Relaxed structures: amorphous Al46Hf21Ti18Mg15 oxide

A learned potential made each cell by melting and quenching, and DFT then relaxed it at 0 K.

A cell of the glass, with its volume free (Al18Hf8Mg6O63Ti7), relaxed in r2SCAN+rVV10:
102
Lattice="10.4586 0 0 0 10.4586 0 0 0 10.4586" pbc="T T T"
O 2.626 9.72 0.116
O 7.506 2.219 0.218
O 2.142 4.053 0.202
O 4.809 7.907 0.218
Al 4.014 3.992 0.343
O 10.188 5.156 0.521
Hf 10.268 7.238 0.515
Hf 6.076 6.382 0.637
Al 8.402 9.644 0.817
O 1.671 1.638 0.953
O 9.43 0.674 1.129
Mg 2.863 7.911 1.127
O 4.829 0.694 1.242
O 8.114 6.578 1.188
Mg 5.555 9.36 1.439
O 5.57 4.641 1.453
Hf 3.034 0.384 1.9
Ti 8.076 1.877 1.918
Al 1.84 3.238 1.861
O 3.579 3.337 2.042
O 1.173 7.412 2.038
Al 9.838 4.788 2.207
O 9.259 8.559 2.167
O 7.296 10.146 2.192
O 8.936 3.34 2.323
O 6.137 7.581 2.452
O 3.779 8.964 2.513
O 1.059 4.703 2.806
Al 4.534 4.517 2.907
O 3.814 6.18 2.892
Ti 7.919 7.272 3.028
O 1.301 10.315 3.151
O 1.234 2.443 3.336
Al 10.23 9.532 3.328
O 9.558 6.087 3.397
O 6.934 1.753 3.469
O 3.373 0.998 3.922
Hf 1.265 6.596 3.938
Hf 4.508 7.74 3.953
Ti 7.181 10.411 4.016
O 9.121 0.225 4.138
O 7.268 5.9 4.12
Al 1.642 1.156 4.426
O 5.223 3.975 4.387
Al 1.216 3.709 4.573
O 0.273 8.38 4.561
O 7.722 8.463 4.559
O 5.422 9.648 4.564
O 2.384 5.018 4.925
O 2.683 7.823 4.87
O 10.006 3.665 5.123
Al 4.226 0.319 5.23
Mg 6.46 2.558 5.206
Al 6.14 5.173 5.267
Hf 8.959 5.269 5.318
O 4.896 6.366 5.601
O 0.641 0.386 5.81
O 1.869 2.508 5.752
O 0.215 6.213 5.786
O 7.423 0.685 5.86
Ti 1.516 9.026 5.862
Al 9.243 0.5 6.002
O 7.338 4.132 5.997
Al 3.556 5.279 6.199
O 5.1 1.423 6.273
O 3.055 10.042 6.304
Al 7.833 8.36 6.356
O 8.024 6.644 6.749
O 9.182 9.367 6.82
O 4.354 3.958 7.065
Al 6.277 0.4 7.275
O 9.341 1.808 7.345
O 6.579 9.094 7.414
Hf 0.896 2.233 7.465
O 2.76 6.069 7.536
Mg 0.808 6.21 7.621
O 1.43 8.519 7.589
Ti 4.461 2.438 7.958
O 0.803 4.187 8.078
O 2.774 1.701 8.175
O 6.771 1.837 8.241
O 4.131 8.326 8.371
Mg 10.194 9.086 8.404
Al 8.173 6.188 8.462
O 4.883 0.258 8.595
Hf 2.878 10.045 8.597
O 8.165 4.43 8.749
O 0.782 0.379 8.842
Ti 8.301 2.685 8.864
O 9.792 6.805 8.859
Al 5.866 8.596 9.043
Ti 3.384 6.784 9.065
O 6.776 6.96 9.219
O 4.72 2.816 9.717
O 10.141 2.597 9.756
Al 0.612 4.146 9.826
O 4.4 5.514 9.907
O 1.838 7.054 9.997
Mg 5.853 1.199 10.149
O 9.643 8.987 10.202
O 6.869 9.593 10.246
Al 0.329 1.066 10.455

A cell of the glass, with its volume free (Al18Hf8Mg6O63Ti7), relaxed in r2SCAN+rVV10:
102
Lattice="10.293 0 0 0 10.293 0 0 0 10.293" pbc="T T T"
Al 9.002 5.675 0.08
O 7.861 9.162 0.071
Ti 1.648 5.332 0.193
O 5.399 8.189 0.165
Mg 3.517 2.634 0.325
O 7.754 4.41 0.258
Al 1.585 0.401 0.692
Ti 4.962 9.934 0.73
O 0.09 4.196 0.766
Al 7.224 7.679 0.783
Al 3.752 7.292 0.889
O 2.913 4.344 1.147
O 1.866 6.905 1.211
Hf 8.384 0.446 1.251
O 0.104 1.447 1.336
O 8.95 6.827 1.426
O 5.326 3.249 1.599
O 3.838 1.056 1.692
Al 7.083 3.694 1.679
Mg 0.307 8.066 1.825
O 6.274 0.452 1.868
O 8.235 2.429 1.862
O 4.571 6.211 2.029
O 4.042 8.63 2.111
O 1.549 9.752 2.313
Al 4.208 4.551 2.353
O 6.771 7.579 2.478
O 9.295 9.548 2.53
Ti 10.262 3.031 2.616
Al 5.253 1.758 2.735
O 1.662 2.884 3.048
O 7.07 4.854 2.986
Al 5.18 7.532 3.243
Hf 8.313 6.557 3.437
Al 0.232 0.078 3.564
O 9.801 4.556 3.61
Hf 3.234 9.861 3.571
O 0.058 7.067 3.73
O 9.681 1.641 3.843
O 6.585 2.3 3.869
O 4.39 3.89 3.987
O 4.259 1.24 4.202
O 5.048 9.01 4.391
O 1.71 0.69 4.509
O 2.351 5.076 4.538
Al 8.127 1.753 4.581
Ti 0.669 5.622 4.66
O 4.844 6.514 4.662
Ti 6.743 4.06 4.776
O 7.797 7.993 4.767
Hf 2.597 2.623 4.865
O 2.625 8.608 5.028
O 7.596 0.273 5.248
O 7.811 5.577 5.175
O 10.128 9.506 5.16
Mg 5.681 0.385 5.392
Al 3.987 5.09 5.431
O 8.104 3.09 5.683
Ti 8.511 9.106 5.898
O 0.998 3.072 6.016
O 5.714 4.437 6.218
Hf 4.399 7.935 6.169
O 0.132 5.785 6.419
Hf 1.525 9.819 6.351
O 3.505 3.584 6.541
O 2.918 1.102 6.633
Al 7.312 6.237 6.706
Mg 9.479 3.943 6.85
O 3.413 6.222 6.761
O 5.69 1.617 6.995
O 5.465 9.487 7.056
O 8.398 7.587 7.225
O 5.889 7.042 7.269
Al 5.066 3.256 7.586
O 3.017 8.949 7.555
Al 9.955 6.88 7.722
O 0.417 8.512 7.721
O 8.235 10.057 7.747
O 0.686 0.765 7.754
O 8.081 5.078 7.789
Hf 1.833 2.683 7.864
Hf 4.138 0.327 8.101
Ti 7.073 1.27 8.328
Al 3.635 5.63 8.371
O 10.267 3.274 8.487
Mg 6.868 8.345 8.501
O 3.913 2.313 8.729
O 6.798 2.981 8.662
Al 9.816 10.094 8.712
O 5.104 4.754 8.751
O 2.293 4.555 8.864
Al 6.872 4.838 9.062
Mg 1.929 8.399 9.139
O 0.052 6.265 9.354
O 5.811 0.457 9.455
O 3.188 6.848 9.545
O 8.888 1.25 9.618
O 7.373 6.594 9.683
O 1.703 1.941 9.962
O 3.233 9.925 10.007
Al 10.212 2.536 10.073
O 0.523 9.5 10.134

A cell of the glass, with its volume free (Al18Hf8Mg6O63Ti7), relaxed in r2SCAN+rVV10:
102
Lattice="10.3404 0 0 0 10.3404 0 0 0 10.3404" pbc="T T T"
O 4.003 5.589 0.03
Al 3.334 9.64 0.06
Mg 0.045 1.862 0.224
Al 7.746 0.485 0.359
O 5.599 3.612 0.447
O 0.398 4.165 0.384
O 1.764 6.427 0.547
O 1.738 8.982 0.541
O 2.846 2.986 0.561
O 4.617 8.57 0.599
Mg 9.273 8.587 0.57
O 6.392 6.374 0.748
O 9.252 6.591 0.883
O 7.283 9.143 0.858
O 6.156 1.087 1.15
Al 0.373 5.689 1.346
O 8.593 1.683 1.53
O 7.996 4.398 1.485
Hf 3.84 6.829 1.668
Al 7.781 6.165 1.849
O 1.013 1.196 1.939
O 3.428 0.084 1.97
Ti 2.864 1.942 2.067
Hf 6.655 2.895 2.131
O 9.833 9.469 2.331
Hf 5.643 9.582 2.317
O 4.599 2.504 2.636
Hf 1.575 9.444 2.564
Al 9.698 1.057 2.839
O 5.152 7.751 2.947
O 0.5 5.44 2.998
O 2.546 7.799 3.014
O 3.666 5.473 3.133
O 8.321 6.983 3.345
O 7.344 9.508 3.415
O 2.391 2.908 3.548
O 5.976 4.309 3.721
Al 8.89 8.723 3.73
O 7.436 2.111 3.914
O 10.066 2.524 3.864
Ti 4.131 3.903 3.885
O 5.365 0.186 4.249
O 0.097 7.998 4.371
O 9.177 0.209 4.54
Hf 9.861 5.981 4.524
Mg 4.034 7.092 4.486
O 1.437 10.102 4.461
Al 7.158 0.502 4.572
O 8.311 4.654 4.672
Al 1.176 2.982 4.78
Al 8.678 2.967 4.839
Al 6.662 4.944 5.343
O 0.791 4.546 5.436
O 5.572 6.398 5.54
Ti 1.668 8.297 5.518
O 3.724 3.816 5.644
O 3.519 8.795 5.591
Al 0.202 0.271 5.755
Al 4.642 10.144 5.8
O 2.659 6.607 5.907
O 1 1.839 6.142
O 8.041 8.4 6.173
O 7 0.921 6.303
O 0.283 6.771 6.423
O 6.226 3.603 6.455
O 3.927 1.187 6.598
O 9.013 2.811 6.568
Al 1.535 5.463 6.804
O 7.747 5.971 6.768
Al 4.538 2.889 6.941
Ti 6.448 7.294 6.862
O 5.665 9.102 6.947
O 1.199 9.451 6.867
O 9.353 0.073 7.225
Ti 7.492 9.897 7.429
Al 0.218 2.594 7.629
Mg 3.705 7.392 7.568
Hf 9.146 7.192 7.695
Mg 2.661 0.412 7.878
Hf 7.43 2.625 7.87
O 1.236 4.027 7.932
O 5.534 2.147 8.338
O 2.157 6.311 8.382
O 5.47 6.665 8.43
O 3.762 3.65 8.526
O 7.633 8.245 8.6
O 0.979 1.242 8.711
Al 10.334 10.076 8.656
O 9.522 5.63 8.808
O 2.975 8.79 8.775
O 7.381 0.713 8.916
O 0.071 8.278 9.007
O 9.235 2.826 9.076
O 7.174 4.37 9.056
Al 1.694 7.703 9.523
O 3.653 0.812 9.649
Hf 2.265 4.614 9.652
Ti 4.544 2.425 9.806
Al 5.702 5.244 9.836
Ti 8.845 4.471 9.947
Mg 6.242 7.998 9.95
O 9.469 0.058 10.148

A cell of the glass, with its volume free (Al18Hf8Mg5O62Ti7), relaxed in r2SCAN+rVV10:
100
Lattice="10.3369 0 0 0 10.3369 0 0 0 10.3369" pbc="T T T"
O 10.074 6.697 0.043
Ti 10.329 8.616 0.03
O 2.377 5.576 0.149
O 6.412 8.856 0.227
O 4.001 0.222 0.284
O 2.867 2.819 0.298
O 9.417 4.294 0.322
O 4.395 7.209 0.691
O 4.733 4.496 0.94
O 8.359 1.361 1.024
Al 7.613 7.526 1.031
Ti 2.304 0.22 1.068
O 8.765 8.855 1.071
O 5.758 2.07 1.156
Ti 2.535 7.175 1.223
O 0.553 9.913 1.299
Al 10.093 5.629 1.548
Al 9.295 2.971 1.572
Hf 4.99 8.927 1.683
Hf 4.01 2.916 2.004
O 2.824 8.981 1.991
O 8.536 6.317 2.111
Al 7.08 1.816 2.29
Mg 5.136 5.911 2.297
O 1.267 6.437 2.314
O 2.615 1.408 2.401
O 6.479 7.539 2.392
O 10.332 4.246 2.638
Hf 9.342 10.167 2.629
O 7.908 3.281 2.779
O 10.005 1.817 2.856
O 3.492 4.346 3.318
O 4.094 7.356 3.344
O 7.494 0.484 3.439
O 4.866 9.928 3.359
Mg 1.598 4.86 3.7
O 5.194 2.359 3.828
Ti 7.943 6.854 3.813
O 9.079 8.3 3.785
Mg 1.391 1.472 3.877
O 5.958 5.59 4.14
Mg 2.925 9 4.053
O 0.423 10.162 4.127
Hf 9.346 3.404 4.356
Al 4.752 0.793 4.55
O 1.033 3.125 4.75
O 8.809 5.397 4.761
Ti 5.04 7.198 4.927
O 1.561 7.815 4.914
O 3.031 0.688 4.985
O 6.771 7.942 5.022
Hf 4.835 4.081 5.08
Al 7.489 0.524 5.231
O 8.144 2.125 5.512
Hf 0 8.872 5.582
O 3.923 5.843 5.713
O 1.174 5.414 5.793
O 3.863 8.453 5.831
O 5.839 0.446 5.939
Al 2.389 6.686 5.978
O 3.284 3.213 6.078
O 8.488 9.724 6.053
Al 2.849 1.561 6.492
Al 1.426 3.715 6.526
O 9.817 3.747 6.528
O 6.187 3.804 6.539
Al 9.583 5.594 6.501
O 9.199 7.351 6.455
Al 7.576 8.112 6.649
O 1.3 9.785 7.022
O 6.371 6.756 7.23
O 1.399 2.047 7.327
Hf 8.168 2.909 7.447
Al 2.975 9.03 7.363
O 2.263 7.352 7.615
O 3.734 0.619 7.688
O 8.189 5.058 7.703
Al 5.547 10.241 7.73
Al 6.367 5.014 7.845
O 6.919 9.032 8.017
Al 0.5 0.692 8.23
O 2.275 4.621 8.199
O 10.296 5.768 8.201
O 9.245 1.539 8.356
O 4.429 8.841 8.373
O 6.466 1.066 8.729
O 4.935 5.531 8.828
O 4.481 2.772 8.919
Ti 1.534 6.192 8.896
O 9.827 9.508 8.948
O 7.026 3.655 9.092
Hf 5.708 7.501 9.077
Al 3.331 1.458 9.352
Al 8.887 5.495 9.392
Mg 8.019 0.061 9.464
O 1.711 0.706 9.583
Al 6.016 2.419 9.738
Ti 3.669 4.371 9.671
O 7.473 6.546 9.879
O 1.817 8.045 10.105

A cell of the glass, with its volume free (Al18Hf8Mg6O63Ti7), relaxed in r2SCAN+rVV10:
102
Lattice="10.4575 0 0 0 10.4575 0 0 0 10.4575" pbc="T T T"
Ti 8.419 1.739 0.072
O 8.596 3.817 0.109
O 8.14 10.336 0.117
O 4.967 0.174 0.542
O 10.29 1.841 0.493
Al 5.227 4.676 0.542
O 1.363 4.629 0.568
Hf 0.174 8.173 0.627
O 1.237 10.032 0.56
Al 2.827 3.484 0.77
Hf 3.258 9.247 0.914
O 4.586 3.133 1.137
O 9.826 6.367 1.067
Hf 10.103 4.035 1.467
Al 1.338 1.071 1.605
O 7.37 1.739 1.569
O 6.009 5.787 1.575
Hf 7.756 6.575 1.671
O 6.73 8.678 1.703
Mg 4.957 1.461 2.119
O 1.649 2.793 2.071
O 3.06 0.496 2.188
O 9.535 9.075 2.236
Hf 7.842 10.314 2.206
O 1.49 8.091 2.539
O 4.057 8.234 2.469
O 8.452 4.782 2.59
O 9.679 2.575 2.996
O 0.689 0.469 3.22
O 3.247 4.573 3.174
O 6.006 0.012 3.383
O 0.375 4.765 3.51
Al 1.774 3.702 3.558
O 7.446 7.259 3.606
Hf 5.792 8.446 3.575
Ti 0.373 9.006 3.704
Al 2.937 7.675 3.795
O 8.266 0.607 4.041
O 5.041 2.205 4.029
Mg 2.713 0.753 4.123
Ti 8.914 3.807 4.108
Al 9.919 1.152 4.34
Ti 4.299 3.862 4.461
O 9.934 7.527 4.477
Al 6.642 1.399 4.568
O 5.624 4.957 4.628
O 2.439 9.235 4.592
Al 0.422 6.055 4.725
O 2.296 2.602 4.779
O 7.4 3.064 4.767
O 2.089 6.536 4.818
O 4.486 7.446 4.761
O 8.512 5.358 5.27
Ti 8.038 7.261 5.423
O 10.368 10.052 5.379
O 9.931 2.421 5.522
O 6.728 8.732 5.507
Al 6.916 4.636 5.763
O 3.351 0.736 6.089
O 0.476 5.167 6.201
Al 3.056 9.518 6.24
O 6.475 0.9 6.283
O 3.657 4.017 6.333
Al 5.072 7.175 6.397
O 6.647 6.361 6.481
Al 2.91 2.379 6.556
Mg 2.38 5.658 6.644
O 9.08 7.832 6.871
O 4.574 8.862 6.961
Al 6.2 9.719 7.02
Al 10.353 2.211 7.19
O 6.612 3.692 7.225
O 1.874 8.717 7.276
Hf 10.437 9.275 7.267
O 4.002 6.392 7.558
Al 6.202 1.934 7.732
O 1.58 2.304 7.661
Al 10.317 5.098 7.806
O 10.137 0.622 8.034
O 9.592 3.509 8.058
Mg 4.706 4.515 8.112
O 4.488 2.41 8.176
O 7.103 8.689 8.182
O 8.777 5.773 8.434
O 1.373 5.686 8.463
O 5.754 0.252 8.579
Al 8.422 7.52 8.634
Mg 3.36 8.112 8.581
Ti 7.827 4.144 8.894
O 7.485 2.17 8.98
O 9.969 8.38 9.173
O 3.031 10.189 9.169
Mg 1.198 1.043 9.324
Ti 4.136 1.068 9.516
O 6.19 4.668 9.52
Al 2.116 5.821 10.005
O 3.643 4.929 10.141
O 4.604 8.245 10.097
Hf 6.368 9.142 10.052
O 7.639 7.447 10.246
O 2.611 1.972 10.311
O 2.077 7.557 10.404

A cell of the glass, with its volume free (Al16Hf8Mg6O60Ti7), relaxed in r2SCAN+rVV10:
97
Lattice="10.2706 0 0 0 10.2706 0 0 0 10.2706" pbc="T T T"
O 6.104 10.162 0.147
Al 5.934 1.834 0.215
Ti 7.932 5.971 0.202
O 1.481 7.635 0.258
O 5.415 3.6 0.381
O 9.945 9.913 0.514
Al 5.171 6.416 0.581
Hf 4.063 9.809 0.601
O 2.487 3.134 0.731
O 9.392 7.058 0.774
O 4.478 1.401 1.148
Al 8.18 2.85 1.082
O 9.926 2.423 1.158
Al 3.946 4.158 1.221
O 2.306 0.283 1.309
O 8.201 4.569 1.282
O 6.597 7.004 1.448
O 6.869 2.017 1.933
O 1.041 5.029 1.916
Al 3.046 1.832 2.102
O 4.346 5.769 2.091
Ti 0.441 6.728 2.12
Hf 0.497 0.088 2.261
Ti 0.497 3.391 2.46
O 4.561 9.174 2.457
Mg 7.166 10.252 2.493
O 3.95 3.326 2.8
O 0.108 8.511 2.992
O 9.037 0.667 3.075
O 1.465 1.922 3.079
O 2.1 7.055 3.227
Al 6.288 7.223 3.186
O 9.587 6.237 3.576
Hf 5.51 2.368 3.73
Al 3.616 6.21 3.663
O 7.195 8.631 3.681
O 3.881 1.067 3.786
O 9.547 3.409 3.804
O 6.994 5.815 3.974
O 1.928 9.942 3.992
Ti 3.871 9.44 4.123
O 4.809 7.458 4.203
O 6.688 0.838 4.255
Al 1.375 8.286 4.344
Ti 8.475 5.001 4.441
Mg 8.922 8.051 4.393
O 7.21 3.374 4.595
Hf 8.555 1.595 4.804
Al 1.84 1.355 4.988
O 3.661 5.407 5.237
O 1.937 3.073 5.301
O 0.165 1.022 5.635
O 2.653 8.112 5.569
O 4.91 9.72 5.634
O 0.158 8.368 5.662
O 8.381 9.957 5.706
O 5.156 2.489 5.814
Ti 6.751 9.047 5.848
O 7.812 7.544 5.99
O 0.992 5.752 6.227
Mg 4.222 7.127 6.211
Al 6.639 3.38 6.302
O 8.669 5.094 6.31
O 2.733 0.808 6.493
Hf 2.469 4.403 6.5
Al 9.917 9.887 6.648
O 7.887 2.229 6.79
Al 1.338 7.495 6.839
Hf 4.686 0.999 7.126
O 6.049 4.756 7.144
O 5.745 7.72 7.261
Hf 7.274 6.321 7.55
O 6.471 10.166 7.488
Al 10.063 5.302 7.621
O 2.842 6.86 7.763
O 1.016 9.253 7.843
Al 2.108 0.329 8.079
O 3.438 3.323 8.066
O 0.103 7.005 8.117
O 9.058 0.083 8.243
Al 7.529 1.201 8.204
O 1.053 4.28 8.344
O 5.803 2.02 8.567
Mg 5.156 4.109 8.803
O 8.629 5.275 8.842
O 3.7 10.266 8.773
O 1.308 1.587 8.95
O 7.89 7.826 9.047
Mg 6.143 8.773 8.951
Al 2.076 3.141 9.235
Hf 9.778 8.406 9.442
O 6.221 5.891 9.492
Ti 2.795 6.894 9.551
Mg 9.843 1.274 9.704
O 7.933 1.988 9.816
O 3.651 5.375 10.055
O 4.371 7.86 10.084
